Relaxed structures: R3m MoS2(0001) on Pm-3m KMgF3(100)

9 cells of MoS2(0001) on 5 of KMgF3(100), with [10-10] along [011]; the film is strained by +1.5% and −2.3% in the plane and +0.7% along its normal. The learned potential PET-MAD placed the film on the substrate, for up to three pairs of terminations. DFT then relaxed up to 6 Å on each side of the interface, with the rest of the substrate held and the rest of the film rigid, and the same atoms of each slab alone.

The interface (75 F, 25 K, 25 Mg, 36 Mo and 72 S atoms), relaxed in r2SCAN+rVV10:
233
Lattice="3.95 3.95 0 -11.85 7.9 0 0 0 56" pbc="T T F"
F -1.979 1.975 6.823
F 1.971 1.975 6.823
F -5.929 5.925 6.823
F -1.979 5.925 6.823
F -5.929 9.875 6.823
K -3.951 3.949 6.898
K -0.001 3.949 6.898
K 3.949 3.949 6.898
K -7.901 7.899 6.898
K -3.951 7.899 6.898
Mg -1.978 1.975 8.802
F -0.002 1.975 8.817
Mg 1.972 1.975 8.802
F -1.976 3.95 8.818
F 1.974 3.95 8.818
F -7.902 5.925 8.817
Mg -5.928 5.925 8.802
F -3.952 5.925 8.817
Mg -1.978 5.925 8.802
F -0.002 5.925 8.817
F -9.876 7.9 8.818
F -5.926 7.9 8.818
F -1.976 7.9 8.818
F -7.902 9.875 8.817
Mg -5.928 9.875 8.802
F -1.977 1.975 10.794
F 1.973 1.975 10.794
K -3.953 3.946 10.806
K -0.003 3.946 10.806
K 3.947 3.946 10.806
F -5.927 5.925 10.794
F -1.977 5.925 10.794
K -7.903 7.896 10.806
K -3.953 7.896 10.806
F -5.927 9.875 10.794
Mg -1.975 1.975 12.78
F 0 1.975 12.78
Mg 1.975 1.975 12.78
F -5.925 3.95 12.78
F -1.975 3.95 12.78
F 1.975 3.95 12.78
F -7.9 5.925 12.78
Mg -5.925 5.925 12.78
F -3.95 5.925 12.78
Mg -1.975 5.925 12.78
F 0 5.925 12.78
F -9.875 7.9 12.78
F -5.925 7.9 12.78
F -7.9 9.875 12.78
Mg -5.925 9.875 12.78
K 0 0 14.755
F -1.975 1.975 14.755
F 1.975 1.975 14.755
K -3.95 3.95 14.755
K 0 3.95 14.755
F -5.925 5.925 14.755
F -1.975 5.925 14.755
K -7.9 7.9 14.755
K -3.95 7.9 14.755
F -5.925 9.875 14.755
Mg -1.975 1.975 16.73
F 0 1.975 16.73
Mg 1.975 1.975 16.73
F -5.925 3.95 16.73
F -1.975 3.95 16.73
F 1.975 3.95 16.73
F -7.9 5.925 16.73
Mg -5.925 5.925 16.73
F -3.95 5.925 16.73
Mg -1.975 5.925 16.73
F 0 5.925 16.73
F -9.875 7.9 16.73
F -5.925 7.9 16.73
F -7.9 9.875 16.73
Mg -5.925 9.875 16.73
K 0 0 18.705
F -1.975 1.975 18.705
F 1.975 1.975 18.705
K -3.95 3.95 18.705
K 0 3.95 18.705
F -5.925 5.925 18.705
F -1.975 5.925 18.705
K -7.9 7.9 18.705
K -3.95 7.9 18.705
F -5.925 9.875 18.705
Mg -1.973 1.976 20.689
F 0.001 1.977 20.691
Mg 1.976 1.977 20.69
F -5.923 3.952 20.691
F -1.974 3.951 20.697
F 1.977 3.952 20.691
F -7.898 5.927 20.69
Mg -5.924 5.927 20.687
F -3.949 5.926 20.693
Mg -1.973 5.927 20.691
F 0.002 5.926 20.695
F -9.874 7.902 20.696
F -5.924 7.901 20.693
F -7.899 9.877 20.697
Mg -5.923 9.877 20.691
K 0.004 0.003 22.73
F -1.966 1.97 22.67
F 1.97 1.986 22.671
K -3.946 3.953 22.726
K 0.003 3.954 22.729
F -5.926 5.926 22.666
F -1.973 5.935 22.671
K -7.897 7.905 22.727
K -3.947 7.903 22.726
F -5.914 9.875 22.671
Mg -1.974 1.984 24.618
Mg -5.92 5.929 24.608
Mg -1.97 5.93 24.624
Mg -9.867 9.877 24.621
Mg -5.921 9.881 24.625
F 0.004 1.985 24.721
F -5.925 3.956 24.707
F -1.969 3.957 24.682
F 1.982 3.955 24.723
F -7.894 5.926 24.712
F -3.946 5.937 24.695
F 0.004 5.925 24.691
F -9.875 7.905 24.688
F -5.912 7.904 24.701
F -7.894 9.88 24.682
S -0.455 0.511 27.524
S -2.64 2.694 27.524
S 0.419 3.586 27.522
S -4.851 4.907 27.526
S -1.78 5.781 27.52
S -7.036 7.093 27.527
S -3.968 7.973 27.518
S -9.247 9.301 27.523
S -6.157 10.159 27.52
Mo 0.844 1.823 29.086
Mo -4.413 3.139 29.07
Mo -1.34 4.014 29.076
Mo 1.731 4.885 29.087
Mo -6.614 5.329 29.087
Mo -3.542 6.214 29.08
Mo -8.803 7.528 29.071
Mo -5.727 8.398 29.082
Mo -7.927 10.601 29.075
S -0.456 0.506 30.644
S -2.652 2.707 30.633
S 0.415 3.584 30.644
S -4.844 4.897 30.637
S -1.772 5.781 30.629
S -7.045 7.097 30.639
S -3.97 7.97 30.645
S -9.234 9.29 30.633
S -6.16 10.169 30.63
S -0.86 2.307 33.73
S 2.212 3.184 33.73
S -3.054 4.501 33.73
S 0.018 5.379 33.73
S -8.321 5.818 33.73
S -5.249 6.696 33.73
S -2.176 7.573 33.73
S -10.515 8.012 33.73
S -7.443 8.89 33.73
Mo -0.428 0.544 35.288
Mo -2.622 2.739 35.288
Mo 0.45 3.617 35.288
Mo -4.817 4.933 35.288
Mo -1.745 5.811 35.288
Mo -7.011 7.128 35.288
Mo -3.939 8.005 35.288
Mo -9.206 9.322 35.288
Mo -6.133 10.2 35.288
S -0.859 2.307 36.846
S 2.213 3.184 36.846
S -3.053 4.501 36.846
S 0.019 5.379 36.846
S -8.32 5.818 36.846
S -5.248 6.696 36.846
S -2.176 7.573 36.846
S -10.515 8.012 36.846
S -7.442 8.89 36.846
S 0.896 1.868 39.975
S -4.371 3.184 39.975
S -1.299 4.062 39.975
S 1.774 4.94 39.975
S -6.565 5.379 39.975
S -3.493 6.257 39.975
S -8.76 7.573 39.975
S -5.687 8.451 39.975
S -7.882 10.646 39.975
Mo -0.867 2.3 41.534
Mo 2.205 3.178 41.534
Mo -3.061 4.494 41.534
Mo 0.011 5.372 41.534
Mo -8.328 5.811 41.534
Mo -5.256 6.689 41.534
Mo -2.184 7.567 41.534
Mo -10.522 8.005 41.534
Mo -7.45 8.883 41.534
S 0.896 1.868 43.091
S -4.37 3.184 43.091
S -1.298 4.062 43.091
S 1.774 4.94 43.091
S -6.565 5.379 43.091
S -3.492 6.257 43.091
S -8.759 7.573 43.091
S -5.687 8.451 43.091
S -7.881 10.646 43.091
S -0.403 0.579 46.127
S -2.598 2.773 46.127
S 0.474 3.651 46.127
S -4.792 4.968 46.127
S -1.72 5.845 46.127
S -6.987 7.162 46.127
S -3.914 8.04 46.127
S -9.181 9.356 46.127
S -6.109 10.234 46.127
Mo 0.905 1.887 47.684
Mo -4.361 3.203 47.684
Mo -1.289 4.081 47.684
Mo 1.783 4.959 47.684
Mo -6.556 5.398 47.684
Mo -3.484 6.276 47.684
Mo -8.75 7.592 47.684
Mo -5.678 8.47 47.684
Mo -7.872 10.664 47.684
S -0.403 0.578 49.242
S -2.598 2.772 49.242
S 0.475 3.65 49.242
S -4.792 4.966 49.242
S -1.72 5.844 49.242
S -6.987 7.161 49.242
S -3.914 8.039 49.242
S -9.181 9.355 49.242
S -6.109 10.233 49.242

The strained slab of R3m MoS2(0001) alone (36 Mo and 72 S atoms), relaxed in r2SCAN+rVV10:
108
Lattice="3.95 3.95 0 -11.85 7.9 0 0 0 35.84" pbc="T T F"
S -0.454 0.527 7.086
S -2.649 2.722 7.086
S 0.424 3.6 7.085
S -4.843 4.916 7.086
S -1.77 5.794 7.086
S -7.037 7.111 7.086
S -3.965 7.988 7.086
S -9.232 9.305 7.086
S -6.16 10.183 7.086
Mo 0.854 1.836 8.643
Mo -4.412 3.153 8.644
Mo -1.34 4.03 8.643
Mo 1.732 4.908 8.643
Mo -6.607 5.347 8.643
Mo -3.534 6.225 8.643
Mo -8.801 7.542 8.644
Mo -5.729 8.42 8.643
Mo -7.924 10.614 8.643
S -0.455 0.528 10.2
S -2.649 2.723 10.201
S 0.423 3.6 10.201
S -4.843 4.917 10.2
S -1.771 5.795 10.2
S -7.038 7.111 10.2
S -3.966 7.989 10.2
S -9.232 9.306 10.2
S -6.16 10.184 10.2
S -0.882 2.299 13.242
S 2.191 3.176 13.242
S -3.076 4.493 13.242
S -0.004 5.371 13.242
S -8.343 5.81 13.242
S -5.271 6.687 13.242
S -2.198 7.565 13.242
S -10.537 8.004 13.242
S -7.465 8.882 13.242
Mo -0.45 0.536 14.801
Mo -2.644 2.731 14.801
Mo 0.428 3.608 14.801
Mo -4.839 4.925 14.801
Mo -1.766 5.803 14.801
Mo -7.033 7.12 14.801
Mo -3.961 7.997 14.801
Mo -9.228 9.314 14.801
Mo -6.155 10.192 14.801
S -0.881 2.299 16.358
S 2.191 3.176 16.358
S -3.075 4.493 16.358
S -0.003 5.371 16.358
S -8.342 5.81 16.358
S -5.27 6.687 16.358
S -2.198 7.565 16.358
S -10.537 8.004 16.358
S -7.464 8.882 16.358
S 0.874 1.86 19.488
S -4.393 3.176 19.488
S -1.321 4.054 19.488
S 1.752 4.932 19.488
S -6.587 5.371 19.488
S -3.515 6.248 19.488
S -8.782 7.565 19.488
S -5.709 8.443 19.488
S -7.904 10.637 19.488
Mo -0.889 2.292 21.046
Mo 2.183 3.17 21.046
Mo -3.083 4.486 21.046
Mo -0.011 5.364 21.046
Mo -8.35 5.803 21.046
Mo -5.278 6.681 21.046
Mo -2.205 7.558 21.046
Mo -10.544 7.997 21.046
Mo -7.472 8.875 21.046
S 0.875 1.86 22.604
S -4.392 3.176 22.604
S -1.32 4.054 22.604
S 1.752 4.932 22.604
S -6.586 5.371 22.604
S -3.514 6.248 22.604
S -8.781 7.565 22.604
S -5.709 8.443 22.604
S -7.903 10.637 22.604
S -0.425 0.57 25.64
S -2.62 2.765 25.64
S 0.452 3.643 25.64
S -4.814 4.959 25.64
S -1.742 5.837 25.64
S -7.009 7.154 25.64
S -3.936 8.031 25.64
S -9.203 9.348 25.64
S -6.131 10.226 25.64
Mo 0.883 1.879 27.197
Mo -4.383 3.195 27.197
Mo -1.311 4.073 27.197
Mo 1.761 4.951 27.197
Mo -6.578 5.39 27.197
Mo -3.506 6.267 27.197
Mo -8.772 7.584 27.197
Mo -5.7 8.462 27.197
Mo -7.894 10.656 27.197
S -0.425 0.569 28.755
S -2.62 2.764 28.755
S 0.453 3.642 28.755
S -4.814 4.958 28.755
S -1.742 5.836 28.755
S -7.008 7.153 28.755
S -3.936 8.03 28.755
S -9.203 9.347 28.755
S -6.131 10.225 28.755

The interface (75 F, 25 K, 25 Mg, 36 Mo and 72 S atoms), relaxed in r2SCAN+rVV10:
233
Lattice="3.95 3.95 0 -11.85 7.9 0 0 0 56" pbc="T T F"
F -0.003 1.976 6.695
F -1.984 3.95 6.695
F 1.966 3.95 6.695
F -7.903 5.926 6.695
F -3.953 5.926 6.695
F -0.003 5.926 6.695
F -9.884 7.899 6.695
F -5.934 7.899 6.695
F -1.984 7.899 6.695
F -7.903 9.876 6.695
Mg -1.979 1.976 6.805
Mg 1.971 1.976 6.805
Mg -5.929 5.926 6.805
Mg -1.979 5.926 6.805
Mg -5.929 9.876 6.805
F -1.976 1.975 8.744
F 1.974 1.975 8.744
K -3.953 3.949 8.689
K -0.003 3.949 8.689
K 3.947 3.949 8.689
F -5.926 5.925 8.744
F -1.976 5.925 8.744
K -7.903 7.899 8.689
K -3.953 7.899 8.689
F -5.926 9.875 8.744
Mg -1.974 1.976 10.724
F -0.002 1.974 10.716
Mg 1.976 1.976 10.724
F -1.979 3.95 10.717
F 1.971 3.95 10.717
F -7.902 5.925 10.716
Mg -5.924 5.926 10.724
F -3.952 5.925 10.716
Mg -1.974 5.926 10.724
F -0.002 5.925 10.716
F -9.879 7.901 10.717
F -5.929 7.901 10.717
F -1.979 7.9 10.717
F -7.902 9.874 10.716
Mg -5.924 9.876 10.724
K 0 0 12.705
F -1.975 1.975 12.705
F 1.975 1.975 12.705
K -3.95 3.95 12.705
K 0 3.95 12.705
F -5.925 5.925 12.705
F -1.975 5.925 12.705
K -7.9 7.9 12.705
K -3.95 7.9 12.705
F -5.925 9.875 12.705
Mg -1.975 1.975 14.68
F 0 1.975 14.68
Mg 1.975 1.975 14.68
F -5.925 3.95 14.68
F -1.975 3.95 14.68
F 1.975 3.95 14.68
F -7.9 5.925 14.68
Mg -5.925 5.925 14.68
F -3.95 5.925 14.68
Mg -1.975 5.925 14.68
F 0 5.925 14.68
F -9.875 7.9 14.68
F -5.925 7.9 14.68
F -7.9 9.875 14.68
Mg -5.925 9.875 14.68
K 0 0 16.655
F -1.975 1.975 16.655
F 1.975 1.975 16.655
K -3.95 3.95 16.655
K 0 3.95 16.655
F -5.925 5.925 16.655
F -1.975 5.925 16.655
K -7.9 7.9 16.655
K -3.95 7.9 16.655
F -5.925 9.875 16.655
Mg -1.975 1.975 18.63
F 0 1.975 18.63
Mg 1.975 1.975 18.63
F -5.925 3.95 18.63
F -1.975 3.95 18.63
F 1.975 3.95 18.63
F -7.9 5.925 18.63
Mg -5.925 5.925 18.63
F -3.95 5.925 18.63
Mg -1.975 5.925 18.63
F 0 5.925 18.63
F -9.875 7.9 18.63
F -5.925 7.9 18.63
F -7.9 9.875 18.63
Mg -5.925 9.875 18.63
K 0.001 0 20.613
F -1.976 1.974 20.62
F 1.977 1.977 20.62
K -3.949 3.95 20.613
K 0.001 3.95 20.613
F -5.925 5.925 20.62
F -1.973 5.926 20.62
K -7.899 7.9 20.613
K -3.949 7.9 20.613
F -5.925 9.875 20.62
Mg -1.974 1.975 22.623
F 0.001 1.975 22.591
Mg 1.977 1.976 22.624
F -5.923 3.95 22.597
F -1.974 3.951 22.591
F 1.976 3.95 22.599
F -7.899 5.924 22.595
Mg -5.924 5.925 22.624
F -3.949 5.926 22.593
Mg -1.973 5.926 22.624
F 0.001 5.925 22.599
F -9.873 7.901 22.592
F -5.925 7.901 22.596
F -7.899 9.876 22.598
Mg -5.924 9.875 22.624
K 0.009 0.008 24.514
K -0.006 3.943 24.514
K -3.941 3.958 24.514
K -7.901 7.899 24.514
K -3.95 7.898 24.514
F -1.966 1.983 24.596
F 1.97 1.969 24.597
F -5.921 5.927 24.597
F -1.98 5.92 24.597
F -5.921 9.879 24.597
S 0.101 1.887 27.602
S -2.087 4.075 27.602
S 0.984 4.958 27.609
S -7.359 5.399 27.605
S -4.284 6.273 27.604
S -1.213 7.151 27.608
S -9.551 7.59 27.604
S -6.475 8.465 27.605
S -8.673 10.661 27.608
Mo -1.658 2.316 29.164
Mo 1.414 3.191 29.164
Mo -3.851 4.511 29.164
Mo -0.783 5.388 29.164
Mo -6.047 6.703 29.163
Mo -2.975 7.583 29.164
Mo -11.313 8.023 29.164
Mo -8.241 8.9 29.164
Mo -5.171 9.777 29.163
S 0.104 1.884 30.723
S -2.09 4.078 30.723
S 0.982 4.956 30.722
S -7.358 5.395 30.722
S -4.283 6.273 30.722
S -1.211 7.152 30.722
S -9.55 7.591 30.722
S -6.479 8.466 30.722
S -8.672 10.662 30.722
S -3.366 2.802 33.819
S -0.294 3.679 33.819
S 2.778 4.557 33.819
S -5.561 4.996 33.819
S -2.489 5.874 33.819
S -7.755 7.191 33.819
S -4.683 8.068 33.819
S -9.95 9.385 33.819
S -6.877 10.263 33.819
Mo 0.138 1.917 35.378
Mo -2.057 4.112 35.378
Mo 1.016 4.989 35.378
Mo -7.323 5.428 35.378
Mo -4.251 6.306 35.378
Mo -1.179 7.184 35.378
Mo -9.518 7.623 35.378
Mo -6.446 8.501 35.378
Mo -8.64 10.695 35.378
S -3.366 2.802 36.935
S -0.293 3.679 36.935
S 2.779 4.557 36.935
S -5.56 4.996 36.935
S -2.488 5.874 36.935
S -7.754 7.191 36.935
S -4.682 8.068 36.935
S -9.949 9.385 36.935
S -6.877 10.263 36.935
S -1.611 2.363 40.064
S 1.462 3.241 40.064
S -3.805 4.557 40.064
S -0.733 5.435 40.064
S -6 6.752 40.064
S -2.927 7.63 40.064
S -11.266 8.068 40.064
S -8.194 8.946 40.064
S -5.122 9.824 40.064
Mo -3.373 2.795 41.623
Mo -0.301 3.673 41.623
Mo 2.771 4.551 41.623
Mo -5.568 4.989 41.623
Mo -2.496 5.867 41.623
Mo -7.762 7.184 41.623
Mo -4.69 8.062 41.623
Mo -9.957 9.378 41.623
Mo -6.884 10.256 41.623
S -1.61 2.363 43.181
S 1.462 3.241 43.181
S -3.804 4.557 43.181
S -0.732 5.435 43.181
S -5.999 6.752 43.181
S -2.927 7.63 43.181
S -11.266 8.068 43.181
S -8.193 8.946 43.181
S -5.121 9.824 43.181
S 0.162 1.951 46.217
S -2.032 4.146 46.217
S 1.04 5.024 46.217
S -7.299 5.463 46.217
S -4.227 6.34 46.217
S -1.155 7.218 46.217
S -9.493 7.657 46.217
S -6.421 8.535 46.217
S -8.616 10.729 46.217
Mo -1.601 2.382 47.774
Mo 1.471 3.26 47.774
Mo -3.796 4.576 47.774
Mo -0.723 5.454 47.774
Mo -5.99 6.771 47.774
Mo -2.918 7.648 47.774
Mo -11.257 8.087 47.774
Mo -8.185 8.965 47.774
Mo -5.112 9.843 47.774
S 0.162 1.95 49.331
S -2.032 4.145 49.331
S 1.04 5.023 49.331
S -7.299 5.461 49.331
S -4.227 6.339 49.331
S -1.154 7.217 49.331
S -9.493 7.656 49.331
S -6.421 8.534 49.331
S -8.615 10.728 49.331
